Relaxed structures: MoSe2 on Mo0.25W0.75Te2

In the stack, the two sheets are strained by up to about 3% to share a cell.

The stack (Mo16Se26Te24W9), relaxed in r2SCAN+rVV10:
75
Lattice="12.1008 0 0 -6.0504 10.4796 0 0 0 24.6047" pbc="T T F"
Te 2.014 0 6.98
Te 8.068 0 6.984
Te -1.007 1.744 6.981
Te 5.043 1.749 6.981
Te 2.016 3.493 6.984
Te 8.064 3.493 6.981
Te -1.006 5.242 6.981
Te 5.044 5.238 6.981
Te -4.034 6.987 6.984
Te 2.014 6.987 6.981
Te -1.007 8.73 6.981
Te 5.043 8.735 6.981
Mo -0.001 0 8.796
W 6.045 0.001 8.797
W 3.028 1.745 8.798
W 9.076 1.75 8.799
W -0.005 3.494 8.799
Mo 6.051 3.493 8.797
W -3.022 5.234 8.798
W 3.028 5.244 8.798
Mo 0 6.986 8.799
W 6.047 6.985 8.798
W -3.022 8.737 8.798
W 3.026 8.728 8.799
Te 2.013 0.003 10.609
Te 11.089 1.742 10.614
Te 5.043 1.752 10.618
Te 2.014 3.495 10.614
Te 8.064 3.492 10.619
Te -1.008 5.243 10.619
Te 5.046 5.235 10.618
Te -4.029 6.986 10.61
Te 2.015 6.984 10.619
Te -1.005 8.735 10.617
Te 5.044 8.731 10.611
Te 2.015 10.478 10.615
Se 5.431 0.435 14.3
Se 8.689 1.248 14.3
Se -0.15 2.054 14.305
Se 3.105 2.855 14.301
Se 6.359 3.663 14.298
Se -2.482 4.47 14.299
Se 0.776 5.275 14.298
Se 4.03 6.084 14.301
Se 7.286 6.887 14.306
Se -1.553 7.69 14.302
Se 1.705 8.501 14.3
Se 4.964 9.31 14.309
Se -3.877 10.109 14.31
Mo 0.311 0.171 15.948
Mo 3.569 0.976 15.946
Mo 6.826 1.782 15.944
Mo 10.084 2.589 15.945
Mo 1.242 3.395 15.946
Mo 4.499 4.201 15.945
Mo 7.756 5.006 15.945
Mo -1.086 5.812 15.946
Mo 2.171 6.619 15.946
Mo 5.428 7.426 15.947
Mo -3.414 8.23 15.948
Mo -0.156 9.037 15.945
Mo 3.102 9.845 15.946
Se 5.429 0.439 17.588
Se 8.687 1.245 17.588
Se -0.155 2.051 17.589
Se 3.103 2.857 17.589
Se 6.36 3.663 17.588
Se -2.483 4.469 17.588
Se 0.775 5.274 17.588
Se 4.035 6.081 17.588
Se 7.291 6.888 17.589
Se -1.552 7.694 17.589
Se 1.706 8.501 17.588
Se 4.965 9.306 17.59
Se -3.879 10.112 17.589
